Relaxed structures: Mo(110) on CaO(110) (rock salt structure)

The metal film is strained to fit the substrate, and the learned potential PET-MAD placed it. DFT then relaxed the substrate's upper half and the film's two nearest planes, with the rest of the film rigid.

The substrate's slab alone (20 Ca and 20 O atoms), relaxed in r2SCAN+rVV10:
40
Lattice="6.7596 4.7797 0 -6.7596 4.7797 0 0 0 26.7442" pbc="T T F"
Ca -1.693 2.391 5.5
Ca 1.687 2.391 5.5
O -5.069 4.779 5.531
O -1.689 4.779 5.531
O 1.691 4.779 5.531
O 5.071 4.779 5.531
Ca -1.693 7.17 5.5
Ca 1.687 7.17 5.5
O -3.38 2.39 7.043
O -0.001 2.39 7.043
O 3.379 2.39 7.043
Ca -6.759 4.778 7.042
Ca -3.379 4.778 7.042
Ca 0.001 4.778 7.042
Ca 3.381 4.778 7.042
O -0.001 7.17 7.043
Ca -1.69 2.39 8.796
Ca 1.69 2.39 8.796
O -5.07 4.78 8.796
O -1.69 4.78 8.796
O 1.69 4.78 8.796
O 5.07 4.78 8.796
Ca -1.69 7.17 8.796
Ca 1.69 7.17 8.796
Ca 0.002 0.001 10.551
O -3.381 2.39 10.555
O -0.001 2.39 10.555
O 3.379 2.39 10.555
Ca -3.378 4.78 10.551
Ca 0.002 4.78 10.551
Ca 3.381 4.78 10.551
O -0.001 7.17 10.555
Ca -1.691 2.395 12.093
Ca 1.688 2.395 12.093
O -5.071 4.771 12.06
O -1.691 4.771 12.06
O 1.688 4.771 12.06
O 5.068 4.771 12.06
Ca -1.691 7.175 12.093
Ca 1.689 7.175 12.093

The strained film alone (36 Mo atoms), relaxed in r2SCAN+rVV10:
36
Lattice="6.7596 4.7797 0 -6.7596 4.7797 0 0 0 26.7442" pbc="T T F"
Mo -0.832 0.872 14.459
Mo 2.172 1.935 14.459
Mo -3.085 2.466 14.459
Mo -0.081 3.528 14.459
Mo -5.338 4.059 14.459
Mo 2.923 4.59 14.459
Mo -2.334 5.121 14.459
Mo 0.67 6.183 14.459
Mo -1.583 7.776 14.459
Mo 0.671 1.403 16.549
Mo -1.582 2.996 16.549
Mo 1.422 4.058 16.549
Mo -3.835 4.589 16.549
Mo 4.427 5.12 16.549
Mo -0.831 5.651 16.549
Mo 2.173 6.713 16.549
Mo -3.084 7.245 16.549
Mo -0.08 8.307 16.549
Mo -0.83 0.872 18.756
Mo 2.175 1.934 18.756
Mo -3.083 2.465 18.756
Mo -0.079 3.527 18.756
Mo -5.336 4.058 18.756
Mo 2.926 4.589 18.756
Mo -2.332 5.121 18.756
Mo 0.673 6.183 18.756
Mo -1.581 7.776 18.756
Mo 0.672 1.403 20.979
Mo -1.581 2.996 20.979
Mo 1.424 4.058 20.979
Mo -3.834 4.589 20.979
Mo 4.428 5.121 20.979
Mo -0.83 5.652 20.979
Mo 2.175 6.714 20.979
Mo -3.083 7.245 20.979
Mo -0.079 8.307 20.979
